Relaxed structures: Pm-3n Mo3Ga(110) on Fm-3m Cu(110)

1 cell of Mo3Ga(110) on 4 of Cu(110), with [001] along [1-10]; the film is strained by +2.3% and +2.3% in the plane and −1.6% along its normal. The learned potential PET-MAD placed the film on the substrate, for up to three pairs of terminations. DFT then relaxed up to 6 Å on each side of the interface, with the rest of the substrate held and the rest of the film rigid, and the same atoms of each slab alone.

The interface (40 Cu, 8 Ga and 24 Mo atoms), relaxed in r2SCAN+rVV10:
72
Lattice="5.0479 0 0 0 7.1388 0 0 0 38.4" pbc="T T F"
Cu 1.266 1.783 6.552
Cu 3.789 1.783 6.552
Cu 1.266 5.352 6.552
Cu 3.789 5.352 6.552
Cu 0.004 3.568 7.687
Cu 2.528 3.568 7.687
Cu 0.004 7.137 7.687
Cu 2.528 7.137 7.687
Cu 1.267 1.785 8.985
Cu 3.791 1.785 8.985
Cu 1.267 5.354 8.985
Cu 3.791 5.354 8.985
Cu 0.001 0 10.22
Cu 2.525 0 10.22
Cu 0.001 3.569 10.22
Cu 2.525 3.569 10.22
Cu 1.262 1.785 11.458
Cu 3.786 1.785 11.458
Cu 1.262 5.354 11.458
Cu 3.786 5.354 11.458
Cu 2.523 3.59 12.712
Cu 5.047 3.591 12.72
Cu 2.522 7.117 12.722
Cu 5.046 7.121 12.732
Cu 1.254 1.731 13.949
Cu 3.79 1.729 13.952
Cu 1.237 5.441 14.069
Cu 3.802 5.441 14.069
Cu 2.518 3.666 15.128
Cu 5.042 3.636 15.155
Cu 2.518 7.069 15.348
Cu 5.041 6.975 15.746
Cu 1.304 1.961 16.289
Cu 3.729 1.964 16.293
Cu 1.284 4.947 16.828
Cu 3.75 4.944 16.829
Cu 2.517 0.298 17.738
Cu 5.043 1.403 18.048
Cu 2.512 2.791 18.294
Cu 5.04 6.26 18.408
Mo 5.036 3.693 19.118
Mo 2.516 5.37 19.217
Mo 1.288 0.875 20.163
Mo 3.743 0.876 20.162
Mo 2.515 3.572 20.831
Mo 5.039 5.341 20.863
Ga 5.039 2.714 21.72
Ga 2.515 6.199 21.794
Mo 5.039 0.021 22.619
Mo 2.515 1.773 22.619
Mo 1.248 4.449 23.474
Mo 3.782 4.449 23.474
Mo 2.514 0.025 24.339
Mo 5.04 1.766 24.329
Ga 2.517 2.676 25.183
Ga 5.037 6.244 25.182
Mo 5.04 3.571 26.031
Mo 2.514 5.349 26.037
Mo 1.254 0.891 26.9
Mo 3.777 0.89 26.9
Mo 2.517 3.583 27.765
Mo 5.042 5.338 27.764
Ga 5.042 2.683 28.595
Ga 2.519 6.238 28.598
Mo 5.043 0.083 29.459
Mo 2.519 1.7 29.463
Mo 1.254 4.46 30.267
Mo 3.782 4.461 30.267
Mo 5.037 1.874 31.143
Mo 2.52 7.051 31.149
Ga 2.517 2.643 31.916
Ga 5.045 6.281 31.914

The strained slab of Pm-3n Mo3Ga(110) alone (8 Ga and 24 Mo atoms), relaxed in r2SCAN+rVV10:
32
Lattice="5.0479 0 0 0 7.1388 0 0 0 25.6" pbc="T T F"
Mo 0.173 3.344 6.488
Mo 2.732 5.606 6.486
Mo 1.271 0.891 7.367
Mo 3.792 0.922 7.369
Mo 2.488 3.638 7.899
Mo 5.008 5.309 7.901
Ga 5.025 2.718 8.999
Ga 2.498 6.231 8.996
Mo 5.032 7.132 9.75
Mo 2.507 1.819 9.751
Mo 3.779 4.472 10.648
Mo 1.256 4.478 10.65
Mo 2.517 0.044 11.505
Mo 5.041 1.767 11.505
Ga 2.515 2.691 12.345
Ga 5.036 6.26 12.343
Mo 5.038 3.586 13.193
Mo 2.513 5.365 13.198
Mo 1.252 0.906 14.062
Mo 3.776 0.906 14.062
Mo 2.516 3.598 14.926
Mo 5.041 5.353 14.925
Ga 5.041 2.698 15.756
Ga 2.518 6.254 15.759
Mo 5.041 0.098 16.62
Mo 2.518 1.715 16.624
Mo 1.253 4.476 17.428
Mo 3.781 4.477 17.428
Mo 5.036 1.889 18.304
Mo 2.518 7.066 18.31
Ga 2.516 2.658 19.077
Ga 5.043 6.297 19.075

The interface (40 Cu, 8 Ga and 24 Mo atoms), relaxed in r2SCAN+rVV10:
72
Lattice="5.0479 0 0 0 7.1388 0 0 0 38.4" pbc="T T F"
Cu 1.266 1.783 6.746
Cu 3.789 1.783 6.746
Cu 1.266 5.352 6.746
Cu 3.789 5.352 6.746
Cu 0.004 3.568 7.881
Cu 2.528 3.568 7.881
Cu 0.004 7.137 7.881
Cu 2.528 7.137 7.881
Cu 1.267 1.785 9.178
Cu 3.791 1.785 9.178
Cu 1.267 5.354 9.178
Cu 3.791 5.354 9.178
Cu 0.001 0 10.414
Cu 2.525 0 10.414
Cu 0.001 3.569 10.414
Cu 2.525 3.569 10.414
Cu 1.262 1.785 11.652
Cu 3.786 1.785 11.652
Cu 1.262 5.354 11.652
Cu 3.786 5.354 11.652
Cu 2.522 0 12.908
Cu 5.046 0 12.908
Cu 2.521 3.57 12.919
Cu 5.045 3.569 12.919
Cu 1.257 1.791 14.198
Cu 3.781 1.789 14.185
Cu 1.257 5.349 14.185
Cu 3.781 5.347 14.198
Cu 2.517 -0.001 15.407
Cu 5.041 0 15.407
Cu 2.516 3.569 15.452
Cu 5.04 3.569 15.452
Cu 1.252 1.829 16.741
Cu 3.776 1.831 16.674
Cu 1.252 5.306 16.674
Cu 3.776 5.308 16.741
Cu 2.51 7.138 17.835
Cu 5.034 7.138 17.835
Cu 2.514 3.572 18.087
Cu 5.038 3.566 18.087
Ga 3.77 1.736 19.196
Ga 1.246 5.4 19.196
Mo 1.244 1.049 19.926
Mo 3.768 6.087 19.926
Mo 2.5 3.568 20.879
Mo 5.024 3.567 20.879
Mo 3.763 0.807 21.635
Mo 1.239 6.329 21.636
Ga 1.238 1.768 22.528
Ga 3.762 5.368 22.528
Mo 3.761 2.703 23.345
Mo 1.237 4.433 23.346
Mo 5.022 0 24.224
Mo 2.497 7.136 24.223
Mo 1.234 2.682 25.087
Mo 3.762 4.453 25.085
Ga 3.758 1.784 25.938
Ga 1.238 5.354 25.939
Mo 1.235 0.889 26.792
Mo 3.761 6.249 26.787
Mo 2.508 3.57 27.642
Mo 5.03 3.568 27.642
Mo 3.753 0.897 28.517
Mo 1.23 6.241 28.516
Ga 1.217 1.805 29.3
Ga 3.741 5.337 29.303
Mo 3.759 2.755 30.359
Mo 1.235 4.38 30.358
Mo 2.452 0.017 30.912
Mo 4.985 7.129 30.911
Mo 1.635 2.428 31.77
Mo 4.178 4.698 31.766

The strained slab of Pm-3n Mo3Ga(110) alone (8 Ga and 24 Mo atoms), relaxed in r2SCAN+rVV10:
32
Lattice="5.0479 0 0 0 7.1388 0 0 0 25.6" pbc="T T F"
Ga 3.774 1.714 6.543
Ga 1.251 5.42 6.542
Mo 1.245 0.952 7.27
Mo 3.77 6.182 7.271
Mo 2.501 3.566 8.138
Mo 5.026 3.567 8.138
Mo 3.756 0.796 8.986
Mo 1.233 6.338 8.985
Ga 1.235 1.792 9.833
Ga 3.759 5.341 9.833
Mo 3.761 2.693 10.662
Mo 1.237 4.44 10.663
Mo 2.496 7.136 11.533
Mo 5.021 7.136 11.533
Mo 1.235 2.681 12.396
Mo 3.763 4.452 12.395
Ga 3.759 1.782 13.247
Ga 1.239 5.353 13.249
Mo 1.236 0.887 14.102
Mo 3.762 6.248 14.097
Mo 2.509 3.569 14.952
Mo 5.031 3.567 14.951
Mo 3.754 0.896 15.826
Mo 1.231 6.239 15.826
Ga 1.218 1.804 16.609
Ga 3.742 5.336 16.613
Mo 3.76 2.753 17.669
Mo 1.236 4.379 17.668
Mo 2.453 0.016 18.221
Mo 4.986 7.128 18.22
Mo 1.636 2.427 19.08
Mo 4.179 4.697 19.076

The interface (40 Cu, 8 Ga and 24 Mo atoms), relaxed in r2SCAN+rVV10:
72
Lattice="5.0479 0 0 0 7.1388 0 0 0 40.32" pbc="T T F"
Cu 1.266 1.783 7.34
Cu 3.789 1.783 7.34
Cu 1.266 5.352 7.34
Cu 3.789 5.352 7.34
Cu 0.004 3.568 8.475
Cu 2.528 3.568 8.475
Cu 0.004 7.137 8.475
Cu 2.528 7.137 8.475
Cu 1.267 1.785 9.772
Cu 3.791 1.785 9.772
Cu 1.267 5.354 9.772
Cu 3.791 5.354 9.772
Cu 0.001 0 11.007
Cu 2.525 0 11.007
Cu 0.001 3.569 11.007
Cu 2.525 3.569 11.007
Cu 1.262 1.785 12.245
Cu 3.786 1.785 12.245
Cu 1.262 5.354 12.245
Cu 3.786 5.354 12.245
Cu 2.519 0 13.498
Cu 5.045 -0.001 13.502
Cu 2.519 3.571 13.513
Cu 5.043 3.57 13.512
Cu 1.25 1.794 14.778
Cu 3.773 1.792 14.784
Cu 1.256 5.344 14.807
Cu 3.782 5.349 14.773
Cu 5.039 0.001 16.002
Cu 2.495 7.134 15.985
Cu 0.008 3.575 16.052
Cu 2.521 3.576 16.054
Cu 3.761 5.31 17.238
Cu 1.302 1.848 17.285
Cu 3.806 1.831 17.297
Cu 1.244 5.282 17.412
Cu 0.152 0.093 18.425
Cu 2.628 0.057 18.385
Cu 5.003 3.404 18.682
Cu 2.455 3.506 18.751
Ga 4.048 5.432 19.647
Mo 1.555 5.98 20.347
Mo 3.897 1.157 20.381
Mo 0.45 3.62 21.289
Mo 2.983 3.62 21.345
Mo 1.674 0.904 21.871
Mo 4.193 6.393 22.041
Ga 4.235 1.823 22.947
Ga 1.682 5.453 22.945
Mo 1.699 2.732 23.726
Mo 4.219 4.501 23.755
Mo 0.423 0.064 24.624
Mo 2.944 0.055 24.616
Mo 4.206 2.735 25.48
Mo 1.686 4.506 25.479
Ga 1.683 1.836 26.331
Ga 4.21 5.407 26.332
Mo 4.207 0.941 27.186
Mo 1.685 6.302 27.18
Mo 0.418 3.632 28.034
Mo 2.948 3.632 28.035
Mo 1.686 0.924 28.891
Mo 4.207 6.296 28.931
Ga 4.211 1.859 29.707
Ga 1.684 5.42 29.733
Mo 1.685 2.817 30.604
Mo 4.207 4.464 30.759
Mo 0.449 0.106 31.364
Mo 2.92 0.109 31.359
Mo 4.211 2.536 32.249
Mo 1.69 4.533 32.212
Ga 1.688 1.88 33.102

The strained slab of Pm-3n Mo3Ga(110) alone (8 Ga and 24 Mo atoms), relaxed in r2SCAN+rVV10:
32
Lattice="5.0479 0 0 0 7.1388 0 0 0 26.88" pbc="T T F"
Ga 4.23 5.466 6.693
Mo 4.214 0.95 7.525
Mo 1.708 6.131 7.496
Mo 0.411 3.697 8.402
Mo 3 3.696 8.4
Mo 1.706 0.92 8.986
Mo 4.229 6.389 9.18
Ga 4.23 1.853 10.029
Ga 1.706 5.454 10.056
Mo 1.706 2.737 10.838
Mo 4.231 4.506 10.883
Mo 0.442 0.066 11.736
Mo 2.968 0.065 11.736
Mo 4.227 2.738 12.589
Mo 1.707 4.509 12.587
Ga 1.704 1.84 13.44
Ga 4.231 5.41 13.441
Mo 4.228 0.945 14.294
Mo 1.706 6.305 14.289
Mo 0.439 3.636 15.143
Mo 2.969 3.635 15.144
Mo 1.707 0.928 16
Mo 4.228 6.299 16.04
Ga 4.232 1.863 16.816
Ga 1.705 5.424 16.842
Mo 1.706 2.821 17.713
Mo 4.228 4.467 17.867
Mo 0.47 0.11 18.473
Mo 2.941 0.113 18.468
Mo 1.711 4.537 19.32
Mo 4.232 2.54 19.358
Ga 1.709 1.883 20.21
